Relaxed point defects in BS (R3m)

Each is one defect in a periodic cell, named by the atoms that it adds and removes. Nearby atoms may have rearranged, and its site needn't be the most stable one. Unless it was free, the lattice is the bulk crystal's, which may come from another functional.

One interstitial S atom (B32S33, charge +1, atomic moments summing to 0.5 μB), loosely relaxed in r2SCAN+rVV10:
65
Lattice="6.0703 -3.5047 -6.897 0 7.0094 -6.897 6.0703 3.5047 6.897" pbc="T T T"
B 6.211 3.344 -11.573
S 10.549 6.097 -7.95
S 6.055 -1.607 -7.927
S 7.581 0.922 -7.707
S 4.522 0.976 -7.726
S 9.109 3.535 -7.687
S 6.026 3.551 -7.682
S 4.594 6.147 -7.74
S 7.578 6.169 -7.729
S 2.921 3.7 -7.537
B 7.563 -0.87 -6.934
B 6.055 1.789 -6.863
B 9.107 1.778 -6.857
B 7.574 4.417 -6.867
B 3.017 1.846 -6.835
B 4.513 4.426 -6.783
B 10.619 4.438 -6.845
B 1.408 4.473 -6.446
S 0.92 6.41 -6.308
B 4.582 -0.904 -5.228
B 7.593 -0.923 -5.203
B 6.096 7.034 -5.156
B 9.164 7.021 -5.217
B 3.065 1.76 -5.122
B 6.081 1.752 -5.142
B 9.105 1.751 -5.138
B 4.572 4.393 -5.06
B 7.594 4.396 -5.145
B 10.618 4.403 -5.101
B 1.541 4.288 -4.756
B 3.072 6.935 -4.622
S 6.101 -1.776 -4.315
S 4.582 0.827 -4.321
S 7.592 0.843 -4.325
S 6.104 3.5 -4.273
S 9.092 3.506 -4.291
S 7.634 6.168 -4.334
S 4.677 6.122 -4.17
S 10.595 6.117 -4.205
S 3.126 3.433 -4.135
S 1.624 6.027 -3.713
S 1.646 -0.682 -1.902
B 2.977 0.038 -0.857
S 9.099 1.801 -0.882
S 3.065 1.88 -0.903
S 6.079 1.803 -0.848
S 4.566 4.448 -0.815
S 7.583 4.471 -0.808
S 6.118 7.121 -0.662
B 9.146 0.04 -0.053
B 10.613 2.662 -0.053
B 6.071 0.066 0.019
B 4.583 2.672 0.009
B 7.597 2.687 -0.014
B 6.062 5.318 0.061
B 4.567 2.626 1.726
B 7.607 2.656 1.706
B 6.051 5.27 1.776
S 9.144 1.754 2.502
S 7.591 4.415 2.54
S 3.045 1.768 2.606
S 6.089 1.774 2.555
S 4.545 4.36 2.601
S 5.997 6.963 2.75
B 6.183 3.498 5.985

S in place of one B atom (B31S33, charge +1), loosely relaxed in r2SCAN+rVV10:
64
Lattice="6.0703 -3.5047 -6.897 0 7.0094 -6.897 6.0703 3.5047 6.897" pbc="T T T"
S 6.119 3.417 -12.214
S 6.083 -1.667 -7.848
S 7.606 0.915 -7.758
S 1.59 6.113 -7.834
S 4.593 6.13 -7.774
S 4.548 0.876 -7.731
S 3.032 3.505 -7.73
S 6.084 3.51 -7.732
S 9.128 3.542 -7.672
S 7.617 6.137 -7.686
S 10.619 6.144 -7.721
B 3.03 1.749 -6.885
B 6.072 1.754 -6.896
B 1.522 4.377 -6.889
B 4.559 4.382 -6.902
B 7.585 4.383 -6.846
B 10.631 4.426 -6.774
B 9.119 7.006 -6.787
B 4.518 -0.896 -5.177
B 7.613 -0.866 -5.223
B 3.026 1.731 -5.161
B 6.065 1.744 -5.174
B 9.094 1.731 -5.167
B 1.534 4.351 -5.161
B 4.559 4.375 -5.179
B 3.103 7.022 -5.236
B 6.037 7.009 -5.185
B 7.563 4.374 -5.123
B 10.562 4.426 -5.019
B 9.056 6.947 -5.038
S 6.093 -1.727 -4.342
S 7.573 0.848 -4.329
S 4.561 0.855 -4.317
S 9.059 3.43 -4.286
S 3.056 3.493 -4.317
S 6.048 3.486 -4.311
S 1.694 6.116 -4.328
S 4.553 6.137 -4.343
S 7.476 6.143 -4.295
S 10.192 5.942 -3.875
S 3.064 1.776 -0.885
S 9.101 1.732 -0.794
S 6.087 1.767 -0.848
S 4.567 4.409 -0.838
S 7.584 4.393 -0.828
S 6.05 7.038 -0.78
B 3.083 0.014 -0.063
B 1.544 2.655 -0.055
B 6.076 0.015 -0.003
B 4.573 2.65 -0.01
B 7.587 2.639 0.026
B 10.613 2.628 -0.005
B 3.049 5.264 0.016
B 6.074 5.272 0.038
B 4.571 2.645 1.715
B 7.582 2.628 1.75
B 6.069 5.279 1.763
S 3.045 1.754 2.535
S 9.092 1.747 2.611
S 6.059 1.752 2.576
S 4.547 4.384 2.586
S 7.583 4.384 2.596
S 6.077 7.044 2.631
B 6.16 3.575 6.582

S in place of one B atom (B31S33, charge +3), loosely relaxed in r2SCAN+rVV10:
64
Lattice="6.0703 -3.5047 -6.897 0 7.0094 -6.897 6.0703 3.5047 6.897" pbc="T T T"
S 6.068 3.53 -12.023
S 6.07 -1.703 -7.755
S 1.55 6.111 -7.756
S 10.588 6.11 -7.756
S 4.549 0.887 -7.726
S 7.591 0.886 -7.727
S 3.037 3.5 -7.731
S 6.07 3.512 -7.733
S 9.102 3.499 -7.732
S 4.557 6.14 -7.729
S 7.582 6.139 -7.728
B 6.07 1.761 -6.884
B 4.551 4.385 -6.886
B 7.588 4.385 -6.886
B 4.498 -0.835 -5.165
B 7.644 -0.834 -5.165
B 3.011 1.739 -5.16
B 9.131 1.739 -5.16
B 6.07 1.776 -5.162
B 1.51 4.305 -5.178
B 10.631 4.302 -5.178
B 4.56 4.383 -5.165
B 7.581 4.384 -5.165
B 3.09 7.032 -5.164
B 6.071 7.031 -5.154
B 9.05 7.033 -5.164
S 4.553 0.907 -4.29
S 7.588 0.908 -4.29
S 3.047 3.507 -4.293
S 6.07 3.517 -4.304
S 9.093 3.507 -4.293
S 4.562 6.129 -4.301
S 7.58 6.129 -4.301
S 6.072 -1.576 -4.224
S 1.625 6.04 -4.238
S 10.514 6.037 -4.234
S 6.069 6.989 -0.854
S 3.04 1.758 -0.84
S 6.07 1.756 -0.836
S 9.1 1.758 -0.84
S 4.554 4.374 -0.84
S 7.585 4.373 -0.842
B 3.052 0.02 0.005
B 6.069 0.014 0.018
B 9.087 0.019 0.006
B 1.545 2.643 0.005
B 4.561 2.629 0.016
B 7.579 2.629 0.016
B 10.595 2.642 0.005
B 6.07 5.235 0.008
B 3.049 5.25 0.013
B 9.089 5.25 0.013
B 4.562 7.847 -0.005
B 7.576 7.848 -0.006
B 4.566 2.63 1.744
B 7.574 2.63 1.743
B 6.07 5.223 1.736
S 3.037 1.753 2.61
S 6.071 1.755 2.605
S 9.105 1.753 2.608
S 4.555 4.373 2.603
S 7.586 4.374 2.602
S 6.071 6.981 2.598
B 6.068 3.506 6.546

S in place of one B atom (B31S33, charge -1), loosely relaxed in r2SCAN+rVV10:
64
Lattice="6.0703 -3.5047 -6.897 0 7.0094 -6.897 6.0703 3.5047 6.897" pbc="T T T"
S 6.032 3.228 -12.441
S 1.658 6.044 -7.965
S 6.096 -1.72 -7.842
S 3.059 3.454 -7.764
S 4.6 6.108 -7.776
S 10.584 6.089 -7.836
S 4.568 0.813 -7.683
S 7.594 0.857 -7.72
S 6.088 3.475 -7.73
S 9.107 3.497 -7.711
S 7.626 6.119 -7.676
B 7.573 -0.91 -6.861
B 6.076 1.727 -6.867
B 4.563 4.353 -6.913
B 7.588 4.356 -6.855
B 6.079 6.989 -6.894
B 4.602 -0.942 -6.8
B 10.611 4.405 -6.824
B 9.151 6.964 -6.777
B 3.048 7.006 -5.258
B 3.028 1.747 -5.172
B 9.094 1.734 -5.193
B 1.543 4.357 -5.224
B 4.548 4.359 -5.19
B 6.026 6.981 -5.178
B 4.625 -0.916 -5.054
B 7.525 -0.888 -5.11
B 6.067 1.726 -5.144
B 7.573 4.352 -5.13
B 10.55 4.417 -5.062
B 9.103 6.918 -5.02
S 1.548 6.131 -4.463
S 4.512 6.121 -4.363
S 4.512 0.893 -4.318
S 7.627 0.877 -4.343
S 9.078 3.415 -4.317
S 3.029 3.503 -4.349
S 6.047 3.487 -4.316
S 7.489 6.121 -4.303
S 6.093 -1.442 -3.968
S 10.221 5.896 -3.861
S 3.042 1.758 -0.85
S 6.096 1.735 -0.838
S 4.567 4.37 -0.848
S 7.598 4.351 -0.83
S 6.05 7.003 -0.812
S 9.139 1.706 -0.737
B 3.076 -0.022 -0.082
B 7.617 7.852 -0.055
B 4.571 2.616 -0.004
B 7.603 2.604 0.044
B 3.047 5.236 0.001
B 6.079 5.239 0.013
B 9.112 5.226 0.009
B 4.555 2.618 1.719
B 6.071 5.257 1.737
B 7.604 2.599 1.765
S 3.033 1.726 2.531
S 6.057 1.733 2.572
S 9.114 1.721 2.621
S 4.548 4.373 2.561
S 7.584 4.374 2.578
S 6.08 7.028 2.562
B 6.206 3.427 6.478

S in place of one B atom (B31S33, charge -3), loosely relaxed in r2SCAN+rVV10:
64
Lattice="6.0703 -3.5047 -6.897 0 7.0094 -6.897 6.0703 3.5047 6.897" pbc="T T T"
S 6.085 3.442 -12.622
S 6.069 -1.652 -7.968
S 1.637 6.046 -7.979
S 10.504 6.048 -7.972
S 4.552 0.844 -7.714
S 7.589 0.843 -7.714
S 3.031 3.487 -7.713
S 6.071 3.479 -7.727
S 9.112 3.487 -7.714
S 4.548 6.111 -7.717
S 7.593 6.112 -7.719
B 4.61 -0.934 -6.854
B 7.526 -0.935 -6.851
B 6.071 1.725 -6.877
B 1.525 4.435 -6.852
B 4.554 4.353 -6.878
B 7.588 4.353 -6.879
B 10.617 4.435 -6.851
B 2.98 6.937 -6.853
B 9.158 6.942 -6.855
B 6.07 6.979 -6.901
B 3.046 1.735 -5.195
B 6.071 1.721 -5.152
B 9.096 1.736 -5.193
B 4.551 4.354 -5.153
B 7.59 4.354 -5.154
B 6.07 6.957 -5.2
B 4.642 -0.922 -5.101
B 7.496 -0.925 -5.099
B 1.55 4.454 -5.104
B 10.596 4.455 -5.103
B 2.984 6.906 -5.104
B 9.155 6.91 -5.106
S 4.517 0.875 -4.345
S 7.624 0.874 -4.343
S 3.045 3.437 -4.345
S 9.1 3.441 -4.348
S 6.071 3.479 -4.322
S 4.597 6.127 -4.344
S 7.546 6.128 -4.346
S 6.067 -1.419 -3.94
S 1.842 5.936 -3.938
S 10.305 5.944 -3.948
S 3.01 1.711 -0.772
S 6.069 1.73 -0.845
S 9.128 1.713 -0.776
S 4.554 4.359 -0.837
S 7.585 4.36 -0.838
S 6.071 7.025 -0.773
B 4.546 2.6 0.019
B 7.591 2.601 0.018
B 3.037 5.232 0.004
B 6.07 5.247 0.021
B 9.104 5.232 0.003
B 4.537 2.595 1.739
B 7.602 2.596 1.737
B 6.071 5.265 1.741
S 3.011 1.708 2.555
S 6.07 1.719 2.556
S 9.127 1.712 2.554
S 4.548 4.366 2.559
S 7.594 4.366 2.559
S 6.072 7.032 2.562
B 6.072 3.473 6.371

S in place of one B atom (B31S33, charge -2, atomic moments summing to 0.6 μB), loosely relaxed in r2SCAN+rVV10:
64
Lattice="6.0703 -3.5047 -6.897 0 7.0094 -6.897 6.0703 3.5047 6.897" pbc="T T T"
S 6.004 3.316 -12.541
S 1.639 6.055 -7.951
S 6.082 -1.682 -7.914
S 10.538 6.066 -7.924
S 4.558 0.83 -7.698
S 7.594 0.847 -7.718
S 3.041 3.475 -7.732
S 6.077 3.475 -7.729
S 9.108 3.489 -7.718
S 4.57 6.111 -7.742
S 7.606 6.115 -7.701
B 7.551 -0.925 -6.858
B 6.074 1.724 -6.873
B 1.534 4.397 -6.891
B 4.558 4.353 -6.893
B 7.587 4.352 -6.871
B 3.03 6.964 -6.904
B 6.076 6.986 -6.901
B 4.609 -0.937 -6.832
B 10.612 4.423 -6.842
B 9.154 6.95 -6.824
B 3.041 1.743 -5.181
B 9.095 1.735 -5.194
B 1.549 4.414 -5.154
B 4.554 4.355 -5.168
B 3.024 6.949 -5.168
B 6.055 6.969 -5.192
B 4.636 -0.921 -5.081
B 7.516 -0.91 -5.106
B 6.072 1.721 -5.149
B 7.582 4.352 -5.145
B 10.571 4.436 -5.087
B 9.126 6.911 -5.07
S 4.571 6.124 -4.354
S 4.519 0.88 -4.333
S 7.628 0.871 -4.346
S 9.085 3.426 -4.331
S 3.042 3.467 -4.344
S 6.063 3.479 -4.317
S 7.519 6.123 -4.328
S 1.709 6.037 -4.159
S 6.083 -1.437 -3.963
S 10.26 5.919 -3.906
S 3.029 1.732 -0.809
S 6.082 1.735 -0.843
S 9.133 1.712 -0.758
S 4.563 4.366 -0.842
S 7.591 4.359 -0.835
S 6.062 7.018 -0.791
B 4.559 2.61 0.008
B 7.597 2.605 0.029
B 3.042 5.234 0.001
B 6.075 5.247 0.018
B 9.107 5.232 0.007
B 4.548 2.608 1.73
B 7.604 2.598 1.749
B 6.071 5.263 1.74
S 3.028 1.716 2.548
S 6.067 1.726 2.562
S 9.122 1.715 2.581
S 4.548 4.371 2.561
S 7.591 4.372 2.567
S 6.075 7.034 2.561
B 6.121 3.455 6.419

One B vacancy (B63S64, charge -2, atomic moments summing to 0.5 μB), relaxed in r2SCAN+rVV10:
127
Lattice="10.6231 -0.8762 -6.897 -4.5527 9.6379 -6.897 -1.5176 11.3903 6.897" pbc="T T T"
S 4.492 7.852 -11.156
S 6.066 10.573 -11.162
S 6.075 3.505 -7.714
S 9.105 3.507 -7.712
S 4.557 6.132 -7.732
S 7.589 6.137 -7.733
S 0.002 8.761 -7.714
S 3.038 8.763 -7.732
S 6.073 8.768 -7.744
S -1.526 11.383 -7.698
S 1.514 11.39 -7.714
S 4.55 11.398 -7.73
S 3.033 14.023 -7.712
S 6.069 14.027 -7.717
S 4.551 16.654 -7.696
B 4.559 4.384 -6.876
B 7.59 4.392 -6.874
B 0.004 7.008 -6.868
B 3.041 7.009 -6.886
B 6.072 7.018 -6.892
B 1.524 9.632 -6.874
B 4.557 9.641 -6.891
B 7.586 9.642 -6.891
B -0.011 12.258 -6.864
B 3.033 12.268 -6.873
B 6.069 12.271 -6.883
B 1.507 14.892 -6.868
B 4.55 14.903 -6.862
B 9.11 1.754 -6.848
B -1.523 9.629 -6.849
B 3.029 17.529 -6.848
B 1.527 4.378 -5.153
B 4.564 4.379 -5.152
B 7.598 4.399 -5.151
B 3.043 7.009 -5.16
B 6.074 7.021 -5.167
B 1.526 9.624 -5.152
B 4.559 9.642 -5.167
B 7.588 9.644 -5.166
B 6.069 12.277 -5.157
B 6.095 1.742 -5.137
B 9.158 1.737 -5.122
B 0.002 7.008 -5.142
B -3.023 7.064 -5.122
B -1.561 9.595 -5.123
B -3.095 12.246 -5.123
B -0.032 12.25 -5.14
B 3.027 12.272 -5.15
B -1.532 14.906 -5.149
B 1.49 14.893 -5.145
B 4.548 14.922 -5.138
B -0.003 17.53 -5.142
B 3.017 17.58 -5.122
S 7.605 0.871 -4.304
S 3.046 3.504 -4.308
S 6.08 3.512 -4.307
S 9.091 3.53 -4.311
S -1.504 6.11 -4.309
S 1.533 6.13 -4.312
S 4.564 6.14 -4.317
S 7.583 6.154 -4.318
S -2.974 8.726 -4.258
S 0.03 8.763 -4.311
S 3.056 8.764 -4.319
S 6.073 8.772 -4.322
S -1.537 11.376 -4.306
S 1.516 11.386 -4.31
S 4.554 11.394 -4.315
S 7.591 11.394 -4.315
S -3.026 14.036 -4.311
S -0.016 14.008 -4.309
S 3.028 14.022 -4.307
S 6.075 14.023 -4.309
S 1.503 16.627 -4.31
S -1.522 16.656 -4.313
S 4.552 16.666 -4.305
S -0.023 19.285 -4.311
S -0.002 1.783 -0.851
S 7.56 9.623 -0.851
S 1.515 4.381 -0.815
S 4.547 4.376 -0.816
S -0.001 7.012 -0.827
S 3.034 7.013 -0.822
S 6.066 7.009 -0.813
S -1.517 9.644 -0.838
S 1.517 9.642 -0.826
S 4.552 9.642 -0.816
S -3.033 12.275 -0.834
S 0.005 12.269 -0.825
S 3.041 12.269 -0.815
S 6.076 12.266 -0.799
S -1.512 14.896 -0.824
S 1.524 14.895 -0.822
S -3.033 17.524 -0.815
S 0.003 17.523 -0.826
S -4.528 20.136 -0.85
B 1.508 2.625 0.048
B -0.003 5.261 0.028
B 3.03 5.261 0.025
B -1.52 7.892 0.01
B 1.513 7.887 0.018
B 4.549 7.889 0.03
B -0.004 10.514 0.016
B 3.031 10.513 0.025
B 6.074 10.511 0.048
B -1.516 13.142 0.017
B 1.522 13.143 0.024
B 4.561 13.142 0.036
B -3.031 15.77 0.024
B 0.005 15.771 0.02
B -4.552 18.404 0.049
B -1.519 7.893 1.736
B 1.513 7.89 1.743
B -0.002 10.513 1.74
B 3.027 10.503 1.748
B -1.509 13.142 1.741
B 1.528 13.139 1.748
B -3.017 15.771 1.747
B -0.003 5.259 1.754
B 6.11 10.477 1.774
S -0.005 7.022 2.584
S -1.523 9.647 2.58
S 1.504 9.642 2.584
S 0.004 12.265 2.587
S 3.04 12.265 2.592
S -1.505 14.886 2.586
B -1.52 11.39 6.645

B in place of one S atom (B65S63, charge -1), relaxed in r2SCAN+rVV10:
128
Lattice="10.6231 -0.8762 -6.897 -4.5527 9.6379 -6.897 -1.5176 11.3903 6.897" pbc="T T T"
B 6.072 8.761 -12.062
S 4.553 7.888 -11.22
S 6.074 10.514 -11.218
S 6.07 8.761 -7.801
S 6.071 3.51 -7.722
S 9.106 3.505 -7.725
S 4.55 6.132 -7.736
S 7.591 6.131 -7.735
S 0.002 8.762 -7.726
S 3.034 8.761 -7.732
S -1.515 11.389 -7.729
S 1.522 11.388 -7.723
S 4.553 11.393 -7.734
S 3.037 14.017 -7.73
S 6.07 14.018 -7.728
S 4.553 16.648 -7.731
B 9.106 1.752 -6.885
B 4.549 4.387 -6.877
B 7.589 4.386 -6.877
B 0 7.008 -6.883
B 3.039 7.01 -6.883
B 6.069 7.014 -6.896
B -4.552 9.637 -6.891
B -1.517 9.635 -6.884
B 1.522 9.632 -6.877
B 4.559 9.634 -6.895
B 7.58 9.634 -6.894
B 0.004 12.263 -6.884
B 3.041 12.264 -6.878
B 6.069 12.261 -6.882
B 1.519 14.893 -6.891
B 4.552 14.894 -6.885
B 3.034 17.523 -6.89
B 6.066 1.761 -5.161
B 9.106 1.757 -5.161
B 1.513 4.383 -5.156
B 4.547 4.4 -5.153
B 7.588 4.401 -5.154
B -3.034 7.008 -5.162
B 0.004 7.008 -5.158
B 3.047 7.017 -5.156
B 6.069 7.088 -5.153
B -1.511 9.634 -5.16
B 1.537 9.624 -5.154
B 4.624 9.597 -5.151
B 7.514 9.599 -5.15
B -3.031 12.266 -5.16
B 0.012 12.259 -5.16
B 3.056 12.255 -5.155
B 6.069 12.253 -5.155
B -1.514 14.892 -5.162
B 1.523 14.892 -5.166
B 4.554 14.891 -5.16
B -0.001 17.523 -5.166
B 3.035 17.524 -5.165
B 6.07 8.759 -4.882
S 7.588 0.88 -4.321
S 3.031 3.505 -4.317
S 6.07 3.512 -4.316
S 9.108 3.506 -4.317
S -1.517 6.134 -4.319
S 1.522 6.136 -4.318
S 4.566 6.151 -4.334
S 7.576 6.151 -4.335
S -3.033 8.763 -4.321
S 0.004 8.761 -4.316
S 3.062 8.766 -4.335
S -1.512 11.389 -4.318
S 1.527 11.386 -4.315
S 4.563 11.37 -4.333
S 7.578 11.37 -4.333
S -3.031 14.02 -4.319
S 0.007 14.017 -4.321
S 3.037 14.019 -4.319
S 6.07 14.017 -4.318
S -1.515 16.646 -4.32
S 1.518 16.648 -4.324
S 4.553 16.649 -4.321
S -0.001 19.278 -4.324
S 0.002 1.754 -0.834
S 1.519 4.38 -0.831
S 4.554 4.378 -0.834
S 0.001 7.009 -0.83
S 3.035 7.008 -0.835
S 6.07 7.012 -0.839
S -1.516 9.635 -0.835
S 1.516 9.637 -0.833
S 4.555 9.638 -0.839
S 7.587 9.638 -0.839
S -3.037 12.269 -0.837
S -0.005 12.264 -0.826
S 3.033 12.269 -0.832
S 6.071 12.269 -0.834
S -1.518 14.894 -0.827
S 1.517 14.895 -0.826
S -3.035 17.524 -0.831
S 0.001 17.524 -0.83
S -4.55 20.152 -0.835
B 1.519 2.627 0.012
B -0.001 5.257 0.015
B 3.036 5.255 0.01
B -1.523 7.886 0.014
B 1.516 7.884 0.012
B 4.551 7.885 0.007
B -0.006 10.508 0.018
B 3.032 10.513 0.006
B 6.069 10.514 0.007
B -1.526 13.139 0.02
B 1.51 13.141 0.014
B 4.55 13.145 0.012
B -3.038 15.769 0.014
B -0.003 15.771 0.016
B -4.554 18.398 0.01
B -0.002 5.262 1.74
B -1.531 7.893 1.741
B 1.513 7.885 1.737
B -0.022 10.502 1.741
B 3.029 10.514 1.731
B 6.068 10.516 1.732
B -1.54 13.133 1.744
B 1.503 13.142 1.738
B -3.039 15.766 1.738
S -0.001 7.014 2.58
S -1.542 9.642 2.562
S 1.517 9.639 2.577
S -0.008 12.262 2.581
S 3.032 12.268 2.575
S -1.52 14.895 2.579
